Relaxed structures: Cmce Ga(111) on R-3m NaScO2(10-14)

4 cells of Ga(111) on 5 of NaScO2(10-14), with [10-1] along [20-2-1]; the film is strained by +2.4% and −3.8% in the plane and +0.8% along its normal. The learned potential PET-MAD placed the film on the substrate, for up to three pairs of terminations. DFT then relaxed up to 6 Å on each side of the interface, with the rest of the substrate held and the rest of the film rigid, and the same atoms of each slab alone.

The interface (Ga64Na40O80Sc40), relaxed in r2SCAN+rVV10:
224
Lattice="0 6.4756 0 -15.775 0 0 0 0 43.2" pbc="T T F"
Na -14.197 2.211 7.562
Na -11.042 2.211 7.562
Na -7.887 2.211 7.562
Na -4.732 2.211 7.562
Na -1.577 2.211 7.562
O -12.622 4.053 7.599
O -9.467 4.053 7.599
O -6.312 4.053 7.599
O -3.157 4.053 7.599
O -0.002 4.053 7.599
O -12.619 0.351 7.82
O -9.464 0.351 7.82
O -6.309 0.351 7.82
O -3.154 0.351 7.82
O 0.001 0.351 7.82
Sc -14.199 5.35 7.793
Sc -11.044 5.35 7.793
Sc -7.889 5.35 7.793
Sc -4.734 5.35 7.793
Sc -1.579 5.35 7.793
O -14.198 5.541 9.818
O -11.043 5.541 9.818
O -7.888 5.541 9.818
O -4.733 5.541 9.818
O -1.578 5.541 9.818
Sc -12.621 0.523 9.912
Sc -9.466 0.523 9.912
Sc -6.311 0.523 9.912
Sc -3.156 0.523 9.912
Sc -0.001 0.523 9.912
Na -12.621 3.714 9.949
Na -9.466 3.714 9.949
Na -6.311 3.714 9.949
Na -3.156 3.714 9.949
Na -0.001 3.714 9.949
O -14.197 1.916 10.07
O -11.042 1.916 10.07
O -7.887 1.916 10.07
O -4.732 1.916 10.07
O -1.577 1.916 10.07
O -12.62 0.598 12.054
O -9.465 0.598 12.054
O -6.31 0.598 12.054
O -3.155 0.598 12.054
O 0 0.598 12.054
Sc -14.197 2.028 12.183
Sc -11.043 2.028 12.183
Sc -7.888 2.028 12.183
Sc -4.733 2.028 12.183
Sc -1.577 2.028 12.183
Na -14.197 5.265 12.183
Na -11.043 5.265 12.183
Na -7.888 5.265 12.183
Na -4.733 5.265 12.183
Na -1.577 5.265 12.183
O -12.62 3.458 12.311
O -9.465 3.458 12.311
O -6.31 3.458 12.311
O -3.155 3.458 12.311
O 0 3.458 12.311
O -14.197 2.135 14.313
O -11.043 2.135 14.313
O -7.888 2.135 14.313
O -4.733 2.135 14.313
O -1.577 2.135 14.313
Na -12.62 0.327 14.441
Na -9.465 0.327 14.441
Na -6.31 0.327 14.441
Na -3.155 0.327 14.441
Na 0 0.327 14.441
Sc -12.62 3.565 14.441
Sc -9.465 3.565 14.441
Sc -6.31 3.565 14.441
Sc -3.155 3.565 14.441
Sc 0 3.565 14.441
O -14.197 4.995 14.57
O -11.043 4.995 14.57
O -7.888 4.995 14.57
O -4.733 4.995 14.57
O -1.577 4.995 14.57
O -12.62 3.672 16.572
O -9.465 3.672 16.572
O -6.31 3.672 16.572
O -3.155 3.672 16.572
O 0 3.672 16.572
Na -14.197 1.864 16.7
Na -11.043 1.864 16.7
Na -7.888 1.864 16.7
Na -4.733 1.864 16.7
Na -1.577 1.864 16.7
Sc -14.197 5.102 16.7
Sc -11.043 5.102 16.7
Sc -7.888 5.102 16.7
Sc -4.733 5.102 16.7
Sc -1.577 5.102 16.7
O -12.62 0.056 16.829
O -9.465 0.056 16.829
O -6.31 0.056 16.829
O -3.155 0.056 16.829
O 0 0.056 16.829
O -14.197 5.209 18.831
O -11.043 5.209 18.831
O -7.888 5.209 18.831
O -4.733 5.209 18.831
O -1.577 5.209 18.831
Sc -15.772 0.163 18.944
Na 0.001 3.397 18.944
Sc -12.616 0.161 18.956
Sc -9.469 0.16 18.964
Sc -6.316 0.155 18.959
Sc -3.154 0.158 18.95
Na -12.608 3.396 18.963
Na -9.467 3.397 18.981
Na -6.317 3.398 18.974
Na -3.159 3.397 18.953
O -14.187 1.582 19.067
O -11.031 1.581 19.1
O -7.89 1.583 19.114
O -4.747 1.582 19.087
O -1.584 1.579 19.062
O -15.772 0.279 21.053
O -12.619 0.267 21.077
O -9.464 0.251 21.098
O -6.314 0.256 21.093
O -3.162 0.272 21.067
Sc -14.2 1.693 21.191
Sc -11.056 1.664 21.247
Sc -4.729 1.66 21.202
Sc -1.557 1.686 21.189
Na -14.196 4.937 21.178
Na -4.731 4.945 21.246
Na -1.562 4.951 21.182
Sc -7.899 1.647 21.253
O -3.171 3.131 21.327
O -0.003 3.115 21.297
Na -11.052 4.944 21.268
Na -7.9 4.932 21.273
O -12.594 3.117 21.363
O -6.322 3.131 21.423
O -9.464 3.133 21.455
O -1.585 1.836 23.249
O -14.22 1.811 23.266
O -11.055 1.784 23.311
O -7.874 1.764 23.32
O -4.709 1.791 23.279
Sc -3.11 3.197 23.373
Sc -15.739 3.269 23.412
O -14.194 4.584 23.434
Na -15.728 0.013 23.523
Sc -9.492 3.102 23.524
Sc -6.272 3.132 23.465
Sc -12.709 3.215 23.459
O -1.571 4.666 23.481
Na -12.752 0.013 23.601
Na -3.122 0.068 23.574
O -4.729 4.565 23.699
Na -6.294 6.435 23.719
Na -9.503 6.452 23.838
O -7.884 4.484 23.884
O -11.087 4.585 23.896
Ga -1.607 4.817 25.516
Ga -4.115 4.674 25.683
Ga -11.578 4.83 25.812
Ga -7.904 4.247 25.87
Ga -11.828 1.534 26.442
Ga -4.138 2.119 26.378
Ga -0.126 3.026 26.41
Ga -0.247 0.216 26.559
Ga -7.899 0.28 26.577
Ga -9.451 2.24 26.57
Ga -13.533 3.478 26.629
Ga -5.454 0.072 26.695
Ga -13.632 6.228 27.044
Ga -5.961 3.644 27.262
Ga -2.008 1.713 27.441
Ga -9.777 5.052 27.398
Ga -0.977 3.809 28.746
Ga -12.884 2.078 28.774
Ga -8.948 0.651 28.873
Ga -5.049 5.441 29.023
Ga -5.205 1.584 29.063
Ga -9.231 3.218 29.184
Ga -13.143 4.704 29.182
Ga -1.238 6.376 29.187
Ga -14.648 0.437 29.643
Ga -6.876 3.653 29.737
Ga -2.9 2.128 29.798
Ga -10.855 5.381 29.771
Ga -3.03 4.783 30.245
Ga -11.014 1.567 30.301
Ga -14.944 3.103 30.294
Ga -7.066 0.028 30.35
Ga -2.071 0.464 31.712
Ga -6.015 2.083 31.712
Ga -9.959 3.702 31.712
Ga -13.903 5.321 31.712
Ga -14.011 1.527 32.12
Ga -2.18 3.146 32.12
Ga -6.123 4.765 32.12
Ga -10.067 6.384 32.12
Ga -7.785 0.502 32.864
Ga -11.729 2.121 32.864
Ga -15.672 3.74 32.864
Ga -3.841 5.359 32.864
Ga -4.086 1.492 33.123
Ga -8.03 3.111 33.123
Ga -11.974 4.729 33.123
Ga -0.143 6.348 33.123
Ga -10.961 0.269 34.524
Ga -14.905 1.887 34.524
Ga -3.074 3.506 34.524
Ga -7.017 5.125 34.524
Ga -3.504 0.247 35.527
Ga -7.447 1.866 35.527
Ga -11.391 3.485 35.527
Ga -15.335 5.104 35.527
Ga -1.091 0.558 35.645
Ga -5.035 2.177 35.645
Ga -8.979 3.796 35.645
Ga -12.923 5.415 35.645
Ga -12.817 1.509 35.701
Ga -0.986 3.127 35.701
Ga -4.93 4.746 35.701
Ga -8.873 6.365 35.701

The strained slab of Cmce Ga(111) alone (Ga64), relaxed in r2SCAN+rVV10:
64
Lattice="0 6.4756 0 -15.775 0 0 0 0 24" pbc="T T F"
Ga -3.869 2.439 6.819
Ga -11.771 5.659 6.839
Ga -11.809 1.611 7.677
Ga -3.914 4.863 7.698
Ga -13.153 3.752 7.841
Ga -5.245 0.536 7.856
Ga -1.464 5.103 7.998
Ga -9.37 1.876 8.055
Ga -15.581 3.146 8.071
Ga -7.669 6.395 8.134
Ga -15.739 0.584 8.2
Ga -7.854 3.825 8.232
Ga -2.166 1.858 8.67
Ga -10.048 5.122 8.678
Ga -5.536 3.101 8.776
Ga -13.437 6.33 8.786
Ga -12.838 2.166 10.146
Ga -4.944 5.411 10.158
Ga -1.092 3.808 10.34
Ga -8.989 0.573 10.38
Ga -9.208 3.178 10.631
Ga -1.317 6.409 10.61
Ga -13.092 4.696 10.748
Ga -5.192 1.469 10.75
Ga -14.673 0.437 11.089
Ga -6.78 3.677 11.083
Ga -2.834 2.078 11.194
Ga -10.738 5.311 11.195
Ga -14.943 3.11 11.728
Ga -7.041 6.352 11.726
Ga -11.061 1.565 11.784
Ga -3.153 4.801 11.778
Ga -2.109 0.448 13.176
Ga -6.053 2.067 13.176
Ga -9.997 3.686 13.176
Ga -13.941 5.305 13.176
Ga -14.049 1.511 13.584
Ga -2.218 3.13 13.584
Ga -6.161 4.749 13.584
Ga -10.105 6.367 13.584
Ga -7.823 0.486 14.328
Ga -11.767 2.105 14.328
Ga -15.71 3.724 14.328
Ga -3.879 5.343 14.328
Ga -4.124 1.476 14.587
Ga -8.068 3.094 14.587
Ga -12.012 4.713 14.587
Ga -0.18 6.332 14.587
Ga -10.999 0.252 15.988
Ga -14.943 1.871 15.988
Ga -3.112 3.49 15.988
Ga -7.055 5.109 15.988
Ga -3.542 0.231 16.991
Ga -7.485 1.85 16.991
Ga -11.429 3.469 16.991
Ga -15.373 5.088 16.991
Ga -1.129 0.542 17.109
Ga -5.073 2.161 17.109
Ga -9.017 3.78 17.109
Ga -12.961 5.399 17.109
Ga -12.855 1.492 17.165
Ga -1.024 3.111 17.165
Ga -4.968 4.73 17.165
Ga -8.911 6.349 17.165
